Relaxed structures from a DFT study of the coincidence interface of B20 CoSi(001) with Ti-terminated TiN(111)

They can include metastable forms and reference structures, such as a clean host or a free molecule. Learned potentials proposed many of the starting structures, and made any amorphous part.

A slab (Co72N45Si72Ti60), relaxed in r2SCAN with the first 54 atoms held:
249
Lattice="8.7644 0 0 -4.3822 13.1466 0 0 0 34.2721" pbc="T T F"
N 0.014 3.611 12.647
N 1.45 0.997 12.699
N 7.294 0.954 12.719
N 2.917 3.534 12.663
N 5.823 3.569 12.716
N -1.472 6.168 12.666
N 1.44 6.208 12.68
N 4.365 6.162 12.698
N 2.901 8.774 12.743
N 4.38 0.949 12.764
N -0.006 8.824 12.756
N 5.82 8.817 12.761
N -1.475 11.44 12.78
N 1.457 11.472 12.815
N 4.403 11.509 12.755
Ti 7.329 2.768 13.743
Ti 2.895 5.268 13.729
Ti 2.877 0.099 13.834
Ti -1.473 7.897 13.818
Ti 2.973 10.552 13.788
Ti 0.004 0.122 13.86
Ti 4.371 2.693 13.924
Ti 1.453 2.789 13.901
Ti 5.835 5.296 13.896
Ti -0.015 5.352 13.881
Ti 4.337 7.865 13.912
Ti -2.953 10.542 13.931
Ti 5.854 0.094 13.996
Ti 1.444 7.903 13.987
Ti -0.01 10.596 14.024
Co -0.924 4.048 15.81
Co 3.558 4.154 15.807
Si 2.731 1.835 15.877
Si -1.687 6.347 15.9
Si 2.69 6.474 15.884
Co -0.784 8.612 15.945
Co 3.519 8.699 15.937
Si 6.923 1.785 15.954
Co -0.718 12.825 15.972
Co 3.406 12.785 15.96
Si -1.666 10.73 16.081
Si 2.469 10.727 16.115
Si 1.313 4.169 16.277
Si -3.056 12.839 16.266
Si 5.69 4.057 16.487
Si 5.724 8.518 16.475
Co 0.435 1.923 16.576
Co 0.453 6.366 16.689
Co 4.849 6.366 16.672
Si 1.326 8.508 16.691
Co 4.795 1.92 16.802
Co 4.838 10.729 16.759
Si 1.307 12.811 16.792
Co 0.402 10.696 16.971
Ti -0.01 0.078 6.677
Ti 2.911 0.077 6.678
Ti 5.834 0.078 6.68
Ti 1.451 2.711 6.658
Ti 4.373 2.712 6.66
Ti 7.295 2.713 6.661
Ti -0.011 5.353 6.653
Ti 2.91 5.352 6.654
Ti 5.834 5.356 6.657
Ti -1.472 7.986 6.67
Ti 1.449 7.987 6.672
Ti 4.374 7.987 6.671
Ti -2.931 10.604 6.683
Ti -0.011 10.604 6.686
Ti 2.912 10.606 6.687
N -0.011 1.831 7.779
N 2.916 1.83 7.78
N 5.833 1.83 7.783
N -1.473 4.467 7.768
N 1.453 4.468 7.769
N 4.373 4.468 7.768
N -0.011 7.104 7.784
N 2.912 7.103 7.782
N 5.832 7.105 7.787
N -1.471 9.729 7.806
N 1.45 9.73 7.807
N 4.371 9.728 7.805
N -2.929 12.349 7.802
N -0.009 12.349 7.805
N 2.91 12.348 7.803
Ti 4.372 0.947 9.009
Ti 7.293 0.95 9.004
Ti 1.454 0.953 8.999
Ti -0.013 3.583 8.979
Ti 2.917 3.581 8.984
Ti 5.831 3.576 8.983
Ti -1.472 6.215 8.99
Ti 1.453 6.216 8.981
Ti 4.369 6.212 8.987
Ti -2.931 8.847 9.02
Ti -0.012 8.846 9.02
Ti 2.909 8.844 9.018
Ti -1.465 11.473 9.03
Ti 1.45 11.47 9.029
Ti 4.372 11.471 9.019
N 1.456 2.704 10.242
N 4.378 2.698 10.247
N 7.29 2.704 10.244
N -0.01 5.346 10.241
N 2.914 5.334 10.233
N 5.83 5.338 10.242
N -0.009 0.074 10.274
N 2.92 0.064 10.276
N 5.829 0.068 10.286
N -1.475 7.966 10.27
N 1.447 7.972 10.274
N 4.372 7.967 10.268
N -2.929 10.591 10.29
N -0.009 10.59 10.301
N 2.909 10.589 10.29
Ti 1.438 4.448 11.449
Ti 0.005 1.83 11.484
Ti 2.917 1.825 11.501
Ti 5.826 1.812 11.503
Ti 4.392 4.442 11.491
Ti -1.482 4.472 11.486
Ti -0.004 7.092 11.507
Ti 2.906 7.095 11.507
Ti 5.819 7.079 11.514
Ti 4.372 9.715 11.541
Ti -2.936 12.325 11.509
Ti 2.909 12.354 11.547
Ti -1.464 9.722 11.562
Ti 1.437 9.722 11.567
Ti 0.007 12.326 11.584
Co 2.602 5.375 17.948
Co 2.579 0.957 17.995
Si -0.859 3.222 18.024
Si 3.46 3.243 18.035
Co -1.762 5.368 17.99
Co 7.031 0.997 18.085
Si -0.889 7.608 18.091
Si 3.517 7.628 18.076
Co -1.792 9.725 18.114
Co 2.621 9.762 18.154
Si -0.925 12.003 18.19
Si 3.524 11.986 18.161
Si 0.48 1.038 18.836
Si 0.483 5.401 18.819
Si 4.856 5.41 18.815
Si 4.845 1.048 18.92
Co 1.349 3.167 18.912
Co 5.75 3.178 18.929
Si 4.856 9.795 18.911
Co 1.363 7.542 18.957
Co 5.733 7.548 18.953
Si 0.474 9.778 19.001
Co -3.038 11.942 19.008
Co 1.361 11.947 19.043
Co -0.838 4.101 20.191
Co 3.535 4.105 20.182
Co 3.54 8.466 20.25
Si 2.652 1.871 20.264
Si 7.054 1.877 20.282
Si -1.717 6.222 20.255
Si 2.67 6.226 20.253
Co -0.853 8.452 20.257
Si -1.728 10.616 20.325
Si 2.675 10.627 20.34
Co -0.855 12.883 20.272
Co 3.546 12.885 20.267
Co 0.427 1.919 21.142
Co 4.797 1.921 21.143
Si 1.298 4.051 21.063
Si 5.677 4.055 21.066
Co 0.422 6.277 21.129
Co 4.802 6.277 21.126
Si 1.302 8.411 21.115
Si 5.678 8.416 21.105
Si -3.094 12.824 21.121
Si 1.29 12.826 21.138
Co 0.414 10.669 21.188
Co 4.806 10.668 21.177
Co 2.614 1.002 22.428
Co 6.998 1.004 22.43
Co -1.766 5.365 22.411
Co 2.616 5.365 22.408
Co -1.771 9.742 22.447
Co 2.614 9.744 22.448
Si -0.894 3.237 22.465
Si 3.483 3.237 22.464
Si -0.895 7.596 22.483
Si 3.49 7.598 22.481
Si -0.902 11.998 22.502
Si 3.488 11.999 22.499
Si 0.473 1.045 23.291
Si 4.853 1.046 23.293
Co 1.345 3.187 23.329
Co 5.726 3.187 23.327
Si 0.476 5.414 23.277
Si 4.858 5.414 23.276
Co 1.343 7.556 23.342
Co 5.724 7.556 23.341
Si 0.475 9.795 23.31
Si 4.858 9.797 23.306
Co -3.041 11.951 23.354
Co 1.343 11.951 23.354
Co -0.837 4.099 24.614
Co 3.545 4.1 24.612
Co -0.837 8.474 24.626
Co 3.546 8.475 24.625
Co -0.837 12.868 24.63
Co 3.546 12.869 24.63
Si 2.663 1.87 24.682
Si 7.045 1.871 24.682
Si -1.718 6.241 24.677
Si 2.665 6.241 24.677
Si -1.719 10.628 24.693
Si 2.665 10.629 24.693
Co 0.418 1.891 25.503
Co 4.8 1.892 25.503
Si 1.297 4.042 25.487
Si 5.679 4.042 25.487
Co 0.418 6.267 25.498
Co 4.8 6.267 25.498
Si 1.299 8.419 25.498
Si 5.681 8.419 25.497
Co 0.418 10.651 25.512
Co 4.8 10.651 25.512
Si -3.086 12.808 25.502
Si 1.297 12.808 25.502
Co 2.661 0.981 26.791
Co 7.043 0.981 26.79
Co -1.721 5.357 26.785
Co 2.662 5.357 26.784
Co -1.721 9.739 26.796
Co 2.661 9.739 26.796
Si -0.879 3.208 27.011
Si 3.503 3.208 27.011
Si -0.879 7.584 27.013
Si 3.503 7.584 27.013
Si -0.881 11.972 27.018
Si 3.501 11.972 27.018
Si 0.507 0.949 27.629
Si 4.889 0.949 27.629
Co 1.315 3.147 27.579
Co 5.697 3.147 27.579
Si 0.508 5.327 27.623
Si 4.89 5.327 27.623
Co 1.315 7.523 27.583
Co 5.697 7.523 27.583
Si 0.508 9.707 27.633
Si 4.89 9.706 27.633
Co -3.069 11.911 27.588
Co 1.313 11.911 27.588

A slab (Co72N45Si72Ti60, net moment 9.4 μB), relaxed in r2SCAN with the first 54 atoms held:
249
Lattice="8.7644 0 0 -4.3822 13.1466 0 0 0 34.2721" pbc="T T F"
N 0.014 3.611 12.647
N 1.45 0.997 12.699
N 7.294 0.954 12.719
N 2.917 3.534 12.663
N 5.823 3.569 12.716
N -1.472 6.168 12.666
N 1.44 6.208 12.68
N 4.365 6.162 12.698
N 2.901 8.774 12.743
N 4.38 0.949 12.764
N -0.006 8.824 12.756
N 5.82 8.817 12.761
N -1.475 11.44 12.78
N 1.457 11.472 12.815
N 4.403 11.509 12.755
Ti 7.329 2.768 13.743
Ti 2.895 5.268 13.729
Ti 2.877 0.099 13.834
Ti -1.473 7.897 13.818
Ti 2.973 10.552 13.788
Ti 0.004 0.122 13.86
Ti 4.371 2.693 13.924
Ti 1.453 2.789 13.901
Ti 5.835 5.296 13.896
Ti -0.015 5.352 13.881
Ti 4.337 7.865 13.912
Ti -2.953 10.542 13.931
Ti 5.854 0.094 13.996
Ti 1.444 7.903 13.987
Ti -0.01 10.596 14.024
Co -0.924 4.048 15.81
Co 3.558 4.154 15.807
Si 2.731 1.835 15.877
Si -1.687 6.347 15.9
Si 2.69 6.474 15.884
Co -0.784 8.612 15.945
Co 3.519 8.699 15.937
Si 6.923 1.785 15.954
Co -0.718 12.825 15.972
Co 3.406 12.785 15.96
Si -1.666 10.73 16.081
Si 2.469 10.727 16.115
Si 1.313 4.169 16.277
Si -3.056 12.839 16.266
Si 5.69 4.057 16.487
Si 5.724 8.518 16.475
Co 0.435 1.923 16.576
Co 0.453 6.366 16.689
Co 4.849 6.366 16.672
Si 1.326 8.508 16.691
Co 4.795 1.92 16.802
Co 4.838 10.729 16.759
Si 1.307 12.811 16.792
Co 0.402 10.696 16.971
Ti 1.451 2.715 6.65
Ti -0.011 5.356 6.647
Ti 2.911 5.357 6.649
Ti 5.835 5.359 6.65
Ti -0.009 0.08 6.669
Ti 2.912 0.08 6.671
Ti 5.834 0.082 6.672
Ti 4.373 2.714 6.652
Ti 7.297 2.717 6.655
Ti -1.47 7.991 6.664
Ti 1.449 7.992 6.665
Ti 4.374 7.991 6.665
Ti -2.931 10.608 6.676
Ti -0.01 10.606 6.679
Ti 2.913 10.61 6.68
N -0.011 1.831 7.779
N 2.915 1.831 7.781
N 5.834 1.831 7.783
N -1.473 4.468 7.769
N 1.453 4.468 7.769
N 4.373 4.469 7.768
N -0.011 7.105 7.784
N 2.912 7.104 7.782
N 5.833 7.106 7.786
N -1.471 9.73 7.806
N 1.451 9.73 7.808
N 4.371 9.729 7.805
N 2.91 12.35 7.803
N -2.928 12.35 7.803
N -0.009 12.35 7.804
Ti 4.373 0.946 9.008
Ti 7.293 0.948 9.004
Ti 1.453 0.954 8.999
Ti -0.013 3.582 8.979
Ti 2.917 3.58 8.984
Ti 5.831 3.576 8.981
Ti -1.472 6.214 8.99
Ti 1.453 6.215 8.98
Ti 4.37 6.211 8.986
Ti -2.93 8.847 9.02
Ti -0.011 8.846 9.021
Ti 2.909 8.843 9.017
Ti -1.464 11.473 9.03
Ti 1.45 11.469 9.029
Ti 4.373 11.471 9.019
N 1.457 2.703 10.238
N 4.378 2.697 10.242
N 7.291 2.704 10.24
N -0.01 5.345 10.237
N 2.914 5.334 10.229
N 5.83 5.336 10.237
N -0.009 0.074 10.27
N 2.921 0.064 10.271
N 5.829 0.068 10.282
N -1.475 7.966 10.267
N 1.447 7.971 10.27
N 4.372 7.966 10.264
N -2.929 10.59 10.285
N -0.009 10.589 10.297
N 2.909 10.589 10.286
Ti 0.006 1.829 11.485
Ti 2.917 1.825 11.501
Ti 5.827 1.813 11.504
Ti 1.438 4.448 11.452
Ti 4.392 4.443 11.492
Ti -1.482 4.471 11.487
Ti -0.004 7.092 11.508
Ti 2.906 7.094 11.507
Ti 5.819 7.078 11.515
Ti 4.372 9.715 11.541
Ti -2.937 12.325 11.512
Ti 2.908 12.355 11.547
Ti -1.464 9.723 11.563
Ti 1.437 9.721 11.567
Ti 0.008 12.326 11.584
Co 2.559 0.958 17.994
Si -0.875 3.223 18.026
Si 3.456 3.244 18.031
Co -1.781 5.374 17.991
Co 2.593 5.375 17.951
Co 7.02 0.997 18.09
Si -0.892 7.61 18.089
Si 3.506 7.627 18.074
Co -1.811 9.732 18.113
Co 2.615 9.761 18.157
Si -0.923 12.005 18.188
Si 3.508 11.985 18.159
Si 0.473 5.403 18.823
Si 4.842 5.406 18.823
Si 0.465 1.039 18.852
Si 4.835 1.047 18.926
Co 1.345 3.159 18.906
Co 5.74 3.175 18.935
Co 5.729 7.534 18.948
Si 4.841 9.792 18.921
Co 1.357 7.539 18.959
Si 0.468 9.779 19.004
Co -3.042 11.929 19.006
Co 1.355 11.947 19.05
Co -0.842 4.1 20.192
Co 3.52 4.099 20.185
Si 2.643 1.867 20.272
Si 7.047 1.874 20.289
Si -1.723 6.219 20.264
Si 2.662 6.222 20.259
Co -0.863 8.45 20.255
Co 3.535 8.457 20.253
Si -1.733 10.611 20.333
Si 2.668 10.621 20.344
Co -0.87 12.881 20.272
Co 3.545 12.879 20.271
Si 1.289 4.048 21.071
Si 5.668 4.051 21.073
Co 0.418 6.274 21.136
Co 4.796 6.271 21.132
Si 1.293 8.407 21.121
Si 5.671 8.41 21.111
Si -3.101 12.819 21.132
Si 1.28 12.822 21.144
Co 0.421 1.917 21.151
Co 4.791 1.917 21.151
Co 0.409 10.665 21.194
Co 4.801 10.665 21.183
Co 2.601 0.998 22.438
Co 6.987 0.997 22.436
Co -1.778 5.359 22.418
Co 2.604 5.361 22.417
Si -0.903 3.232 22.47
Si 3.475 3.232 22.47
Si -0.902 7.591 22.488
Si 3.483 7.593 22.486
Co -1.783 9.736 22.454
Co 2.603 9.737 22.454
Si -0.91 11.992 22.507
Si 3.479 11.993 22.504
Si 0.463 1.042 23.299
Si 4.844 1.043 23.3
Co 1.336 3.18 23.345
Co 5.718 3.18 23.342
Si 0.467 5.411 23.283
Si 4.848 5.412 23.283
Si 0.467 9.792 23.315
Si 4.849 9.793 23.312
Co 1.335 7.55 23.356
Co 5.716 7.55 23.356
Co -3.049 11.944 23.37
Co 1.334 11.945 23.368
Co -0.844 4.105 24.621
Co 3.538 4.105 24.62
Co -0.844 8.48 24.634
Co 3.538 8.48 24.634
Co -0.845 12.874 24.637
Co 3.538 12.874 24.637
Si 2.645 1.866 24.7
Si 7.028 1.867 24.699
Si -1.735 6.237 24.694
Si 2.648 6.238 24.694
Si -1.736 10.623 24.71
Si 2.647 10.624 24.709
Co 0.399 1.889 25.524
Co 4.781 1.89 25.523
Si 1.28 4.041 25.508
Si 5.662 4.04 25.507
Co 0.399 6.265 25.519
Co 4.781 6.265 25.519
Si 1.282 8.418 25.518
Si 5.663 8.418 25.517
Co 0.398 10.649 25.532
Co 4.781 10.648 25.532
Si -3.104 12.807 25.522
Si 1.279 12.806 25.521
Co 2.64 0.956 26.804
Co 7.022 0.956 26.803
Co -1.741 5.333 26.797
Co 2.641 5.333 26.797
Co -1.741 9.714 26.808
Co 2.641 9.714 26.808
Si -0.869 3.19 27.065
Si 3.513 3.19 27.065
Si -0.868 7.566 27.067
Si 3.514 7.567 27.066
Si -0.871 11.954 27.071
Si 3.511 11.954 27.071
Co 1.319 3.131 27.638
Co 5.701 3.131 27.637
Co 1.32 7.507 27.641
Co 5.702 7.507 27.641
Co -3.065 11.893 27.645
Co 1.317 11.894 27.645
Si 0.498 0.958 27.687
Si 4.88 0.958 27.687
Si 0.499 5.337 27.682
Si 4.881 5.336 27.682
Si 0.499 9.716 27.691
Si 4.881 9.716 27.691

A slab (Co72N45Si72Ti60), relaxed in r2SCAN with the first 54 atoms held:
249
Lattice="8.7644 0 0 -4.3822 13.1466 0 0 0 35.0842" pbc="T T F"
N 1.45 0.997 15.65
N 2.917 3.534 15.613
N 0.014 3.611 15.598
N -1.472 6.168 15.617
N 1.44 6.208 15.631
N 4.365 6.162 15.648
N 4.38 0.949 15.715
N 7.294 0.954 15.669
N 5.823 3.569 15.666
N -0.006 8.824 15.706
N 2.901 8.774 15.694
N 5.82 8.817 15.711
N -1.475 11.44 15.731
N 4.403 11.509 15.705
N 1.457 11.472 15.766
Ti 7.329 2.768 16.693
Ti 2.895 5.268 16.679
Ti 2.973 10.552 16.738
Ti 0.004 0.122 16.811
Ti 2.877 0.099 16.785
Ti 5.835 5.296 16.847
Ti -0.015 5.352 16.832
Ti -1.473 7.897 16.769
Ti 5.854 0.094 16.947
Ti 4.371 2.693 16.875
Ti 1.453 2.789 16.852
Ti 1.444 7.903 16.938
Ti 4.337 7.865 16.862
Ti -2.953 10.542 16.881
Ti -0.01 10.596 16.974
Si 2.731 1.835 18.828
Co -0.924 4.048 18.761
Co 3.558 4.154 18.757
Si 2.69 6.474 18.835
Si 6.923 1.785 18.904
Si -1.687 6.347 18.85
Co -0.784 8.612 18.895
Co 3.519 8.699 18.888
Co -0.718 12.825 18.923
Co 3.406 12.785 18.911
Si -1.666 10.73 19.032
Si 2.469 10.727 19.066
Si 1.313 4.169 19.228
Si -3.056 12.839 19.216
Si 5.69 4.057 19.437
Si 5.724 8.518 19.425
Co 0.435 1.923 19.526
Co 0.453 6.366 19.64
Co 4.849 6.366 19.622
Si 1.326 8.508 19.641
Co 4.838 10.729 19.709
Si 1.307 12.811 19.742
Co 4.795 1.92 19.753
Co 0.402 10.696 19.922
Si 5.928 5.349 6.64
Si 4.311 2.674 6.675
Si 1.555 4.908 7.137
Si 5.817 0.945 7.201
Co -0.699 5.294 7.162
Co 2.214 2.807 7.341
Co 3.882 4.755 7.328
Si 4.406 7.042 7.278
Si 0.033 11.757 7.32
Si -0.073 3.176 7.357
Co 6.345 3.287 7.391
Si 0.079 7.424 7.37
Si -2.996 9.38 7.392
Si 1.408 9.661 7.431
Si 1.37 0.681 7.49
Co 3.629 0.703 7.47
Co -2.155 7.305 7.496
Si 4.403 11.507 7.508
Co 2.258 6.946 7.62
Co 3.548 9.317 7.64
Co -0.773 9.509 7.635
Co 2.242 11.853 7.625
Co 7.92 1.09 7.666
Co -2.171 11.692 7.678
Ti 4.386 2.682 9.449
Ti 0.007 5.372 9.424
Ti 5.817 5.377 9.431
Ti 1.41 2.622 9.502
Ti 2.933 5.383 9.524
Ti 5.81 0.014 9.625
Ti 8.752 0.012 9.644
Ti 2.905 0.058 9.636
Ti 7.276 2.68 9.562
Ti -1.48 8.026 9.629
Ti 1.458 8.037 9.624
Ti 4.388 8.04 9.626
Ti -2.934 10.609 9.688
Ti 0.003 10.591 9.675
Ti 2.915 10.605 9.676
N -1.47 4.472 10.64
N 4.383 4.461 10.639
N 2.91 1.827 10.706
N 5.819 1.821 10.695
N 1.46 4.449 10.652
N -0.008 7.105 10.73
N 2.93 7.117 10.748
N 5.842 7.1 10.742
N -0.024 1.805 10.765
N -1.474 9.742 10.837
N 1.46 9.745 10.834
N 4.375 9.732 10.84
N -2.936 12.339 10.84
N -0.023 12.349 10.804
N 2.902 12.342 10.82
Ti -0.012 3.592 11.896
Ti 2.925 3.579 11.863
Ti 5.815 3.576 11.874
Ti -1.457 6.186 11.888
Ti 1.458 6.212 11.891
Ti 4.38 6.187 11.906
Ti 1.455 0.965 11.982
Ti 4.381 0.963 11.962
Ti 7.271 0.955 11.958
Ti -2.924 8.847 12.024
Ti 2.906 8.835 12.002
Ti -0.007 8.85 11.999
Ti -1.457 11.477 12.025
Ti 1.441 11.481 12.022
Ti 4.362 11.479 12.042
N -0.016 0.09 13.233
N 2.921 0.076 13.237
N 5.823 0.079 13.248
N 1.459 2.717 13.163
N 4.377 2.711 13.166
N 7.29 2.721 13.168
N -0.007 5.338 13.156
N 2.917 5.327 13.153
N 5.836 5.33 13.155
N -1.472 7.947 13.22
N 1.447 7.956 13.227
N 4.373 7.951 13.222
N -2.928 10.589 13.264
N -0.009 10.587 13.276
N 2.905 10.585 13.268
Ti 0.005 1.832 14.428
Ti 2.918 1.835 14.441
Ti 5.826 1.823 14.445
Ti 1.44 4.44 14.375
Ti 4.392 4.438 14.422
Ti -1.484 4.468 14.416
Ti -0.005 7.078 14.446
Ti 2.908 7.087 14.454
Ti 5.82 7.07 14.461
Ti -1.463 9.723 14.525
Ti 1.438 9.719 14.53
Ti 4.373 9.71 14.507
Ti -2.936 12.328 14.474
Ti 0.006 12.336 14.542
Ti 2.906 12.366 14.509
Co 2.579 0.956 20.944
Co -1.761 5.367 20.94
Co 2.602 5.374 20.897
Co 7.032 0.996 21.035
Si -0.857 3.221 20.975
Si 3.462 3.243 20.986
Si -0.887 7.608 21.043
Si 3.519 7.628 21.028
Co -1.791 9.725 21.065
Co 2.621 9.762 21.105
Si -0.923 12.002 21.142
Si 3.525 11.985 21.113
Si 0.481 1.036 21.788
Si 0.484 5.401 21.769
Si 4.857 5.41 21.765
Si 4.845 1.047 21.871
Co 1.353 3.165 21.86
Co 5.754 3.177 21.878
Co 1.366 7.542 21.906
Co 5.737 7.547 21.902
Si 4.856 9.795 21.862
Si 0.475 9.779 21.953
Co -3.035 11.941 21.958
Co 1.364 11.946 21.993
Co -0.836 4.1 23.141
Co 3.538 4.104 23.132
Si 2.654 1.869 23.218
Si 7.055 1.875 23.236
Si -1.714 6.221 23.208
Si 2.673 6.226 23.206
Co -0.85 8.452 23.209
Co 3.543 8.466 23.201
Co -0.852 12.882 23.225
Co 3.549 12.883 23.22
Si -1.725 10.616 23.281
Si 2.677 10.626 23.296
Si 1.298 4.051 24.007
Si 5.677 4.055 24.011
Co 0.43 1.913 24.088
Co 4.8 1.916 24.09
Co 0.426 6.275 24.075
Co 4.805 6.275 24.072
Si 1.303 8.412 24.062
Si 5.679 8.417 24.051
Co 0.417 10.666 24.139
Co 4.809 10.665 24.126
Si -3.093 12.824 24.069
Si 1.29 12.826 24.086
Co 2.606 0.999 25.382
Co 6.99 1.001 25.384
Si -0.891 3.229 25.421
Si 3.486 3.229 25.42
Co -1.775 5.363 25.36
Co 2.608 5.363 25.357
Si -0.892 7.588 25.444
Si 3.493 7.59 25.442
Co -1.781 9.741 25.402
Co 2.605 9.743 25.404
Si -0.899 11.989 25.466
Si 3.49 11.991 25.463
Co 1.354 3.201 26.244
Co 5.735 3.201 26.243
Si 0.475 5.422 26.234
Si 4.856 5.423 26.234
Si 0.47 1.052 26.252
Si 4.85 1.052 26.254
Co 1.353 7.571 26.264
Co 5.734 7.572 26.263
Si 0.472 9.804 26.274
Si 4.855 9.805 26.269
Co -3.032 11.966 26.279
Co 1.352 11.966 26.28
Co -0.891 4.11 27.531
Co 3.491 4.111 27.53
Co -0.89 8.482 27.554
Co 3.492 8.483 27.553
Co -0.892 12.88 27.561
Co 3.491 12.88 27.561
Si 2.647 1.888 27.767
Si 7.029 1.888 27.766
Si -1.733 6.255 27.765
Si 2.65 6.255 27.767
Si -1.731 10.642 27.783
Si 2.651 10.642 27.784
Co 0.453 1.949 28.336
Co 4.836 1.95 28.336
Co 0.455 6.315 28.332
Co 4.837 6.316 28.331
Si 1.263 4.139 28.371
Si 5.645 4.14 28.37
Si 1.264 8.514 28.392
Si 5.646 8.515 28.39
Co 0.457 10.704 28.356
Co 4.839 10.704 28.353
Si -3.121 12.913 28.395
Si 1.261 12.914 28.396
